Relaxed point defects in PdTa2S6 (C2/m)

Each is one defect in a periodic cell, named by the atoms that it adds and removes. Nearby atoms may have rearranged, and its site needn't be the most stable one. Unless it was free, the lattice is the bulk crystal's, which may come from another functional.

One S vacancy (Pd6S35Ta12), relaxed in r2SCAN+rVV10:
53
Lattice="0 -9.8356 0 -4.2945 0 9.023 -3.304 0 -17.9912" pbc="T T T"
S -3.712 -6.56 -15.283
S -3.712 -3.386 -15.283
S -3.72 -0.055 -15.166
S -3.027 -8.312 -12.511
S -3.122 -4.973 -12.505
S -3.027 -1.634 -12.511
Ta -2.063 -0.055 -10.92
S -6.117 -6.61 -10.547
S -6.117 -3.336 -10.547
S -6.112 -0.055 -10.452
S -3.129 -8.23 -9.47
S -3.117 -4.973 -9.53
S -3.129 -1.716 -9.47
Pd -7.039 -6.604 -8.398
Pd -7.039 -3.342 -8.398
Pd -7.002 -0.055 -8.258
S -5.02 -6.606 -7.219
S -5.02 -3.341 -7.219
S -5.006 -0.055 -6.895
S -1.924 -8.253 -6.221
S -1.931 -4.973 -6.236
S -1.924 -1.694 -6.221
Ta -6.301 -8.136 -5.771
Ta -6.301 -1.81 -5.771
Ta -6.115 -4.973 -5.747
S -4.99 -6.669 -4.295
S -4.99 -3.277 -4.295
S -1.467 -6.618 -3.539
S -1.467 -3.329 -3.539
S -1.473 -0.055 -3.509
Ta -6.281 -6.607 -1.982
Ta -6.281 -3.339 -1.982
S -4.504 -8.294 -1.579
S -4.47 -4.973 -1.568
S -4.504 -1.652 -1.579
S -1.464 -6.609 -0.586
S -1.464 -3.337 -0.586
S -1.394 -0.055 -0.513
Pd -5.351 -8.253 0.635
Pd -5.361 -4.973 0.614
Pd -5.351 -1.693 0.635
S -3.329 -4.973 1.746
S -3.315 -8.253 1.761
S -3.315 -1.693 1.761
Ta -4.408 -6.614 3.262
Ta -4.408 -3.333 3.262
Ta -4.402 -0.055 3.275
S -3.27 -4.973 4.736
S -3.265 -8.253 4.753
S -3.265 -1.693 4.753
Ta -4.616 -8.25 6.987
Ta -4.631 -4.973 6.957
Ta -4.616 -1.696 6.987
